Relaxed structures: Fm-3m GeTe(100) on P42/mnm TiO2(100)

3 cells of GeTe(100) on 4 of TiO2(100), with [001] along [001]; the film is strained by +2.9% and −0.5% in the plane and +0.1% along its normal. The learned potential PET-MAD placed the film on the substrate, for up to three pairs of terminations. DFT then relaxed up to 6 Å on each side of the interface, with the rest of the substrate held and the rest of the film rigid, and the same atoms of each slab alone.

The strained slab of Fm-3m GeTe(100) alone (24 Ge and 24 Te atoms), relaxed in r2SCAN+rVV10:
48
Lattice="-5.9148 0 0 -2.9574 -9.175 0 0 0 34.56" pbc="T T F"
Te -5.433 -7.504 6.821
Te -2.566 -4.441 6.821
Te -5.518 -1.388 6.821
Ge -2.574 -7.192 7.002
Ge -5.609 -4.136 7.002
Ge -2.426 -1.076 6.996
Ge -5.497 -7.241 9.653
Ge -2.593 -4.176 9.655
Ge -5.442 -1.125 9.658
Te -2.513 -7.492 9.767
Te -5.526 -4.43 9.764
Te -2.549 -1.37 9.769
Te -5.491 -7.377 12.816
Ge -2.534 -7.377 12.816
Ge -5.491 -4.319 12.816
Te -2.534 -4.319 12.816
Te -5.491 -1.26 12.816
Ge -2.534 -1.26 12.816
Ge -5.491 -7.377 15.792
Te -2.534 -7.377 15.792
Te -5.491 -4.319 15.792
Ge -2.534 -4.319 15.792
Ge -5.491 -1.26 15.792
Te -2.534 -1.26 15.792
Te -5.491 -7.377 18.767
Ge -2.534 -7.377 18.767
Ge -5.491 -4.319 18.767
Te -2.534 -4.319 18.767
Te -5.491 -1.26 18.767
Ge -2.534 -1.26 18.767
Ge -5.491 -7.377 21.743
Te -2.534 -7.377 21.743
Te -5.491 -4.319 21.743
Ge -2.534 -4.319 21.743
Ge -5.491 -1.26 21.743
Te -2.534 -1.26 21.743
Te -5.44 -7.495 24.803
Te -2.482 -4.436 24.803
Te -5.44 -1.378 24.803
Ge -2.584 -7.273 24.903
Ge -5.542 -4.215 24.903
Ge -2.584 -1.157 24.903
Ge -5.574 -7.218 27.573
Ge -2.616 -4.159 27.573
Ge -5.574 -1.101 27.573
Te -2.478 -7.517 27.733
Te -5.436 -4.458 27.733
Te -2.478 -1.4 27.733
